Relaxed surfaces of CdSn2As2 (R-3m)

Miller indices refer to the conventional cell with roughly a = 4.1 Å, c = 26.2 Å. A slab's termination, or an adsorbate's site, needn't be the most stable one. Unless it was free, the lattice is the bulk crystal's, which may come from another functional.

A (01-15) slab with N added as an adsorbate (As12Cd6NSn12), relaxed in RPBE with the first 18 atoms held:
31
Lattice="8.2665 0 0 2.0666 10.7482 0 0 0 20.6724" pbc="T T F"
Sn 4.132 9.567 6.047
Sn 8.265 9.567 6.047
As 4.137 4.897 6.151
As 8.271 4.897 6.151
Cd 2.067 2.673 6.265
Cd 6.2 2.673 6.265
Sn 2.073 6.78 6.329
Sn 6.206 6.78 6.329
As 4.134 0.748 6.361
As 8.267 0.748 6.361
As 4.136 9.29 8.805
As 8.269 9.29 8.805
Sn 4.131 4.806 8.891
Sn 8.265 4.806 8.891
Cd 4.133 0.814 9.086
Cd 8.267 0.814 9.086
As 2.064 3.086 9.368
As 6.197 3.086 9.368
Sn 2.073 7.582 9.279
Sn 6.197 7.579 9.261
As 8.253 0.282 11.723
As 4.126 1.223 11.816
Sn 8.339 5.737 11.829
Sn 4.072 5.641 11.862
Cd 4.464 9.824 11.941
As 2.1 7.53 11.997
As 6.19 7.53 12.016
Cd 7.916 9.812 11.993
Sn 1.897 3.033 12.213
Sn 6.422 3.075 12.226
N 8.29 1.964 12.498

A (01-15) slab with N added as an adsorbate (As12Cd6NSn12), relaxed in RPBE with the first 18 atoms held:
31
Lattice="8.2665 0 0 2.0666 10.7482 0 0 0 20.6724" pbc="T T F"
Sn 4.132 9.567 6.047
Sn 8.265 9.567 6.047
As 4.137 4.897 6.151
As 8.271 4.897 6.151
Cd 2.067 2.673 6.265
Cd 6.2 2.673 6.265
Sn 2.073 6.78 6.329
Sn 6.206 6.78 6.329
As 4.134 0.748 6.361
As 8.267 0.748 6.361
As 4.136 9.29 8.805
As 8.269 9.29 8.805
Sn 4.131 4.806 8.891
Sn 8.265 4.806 8.891
Cd 4.133 0.814 9.086
Cd 8.267 0.814 9.086
As 2.064 3.086 9.368
As 6.197 3.086 9.368
Sn 2.032 7.571 9.247
Sn 6.215 7.554 9.266
As 4.146 0.796 11.793
As 8.434 0.894 11.784
Sn 8.396 5.358 11.865
As 6.642 7.38 11.969
As 1.692 7.619 12.03
Cd 8.358 9.861 11.971
Sn 6.351 2.719 12.144
Sn 2.172 2.822 12.147
Sn 4.404 5.861 12.093
Cd 4.338 9.648 12.176
N 3.438 7.679 12.599
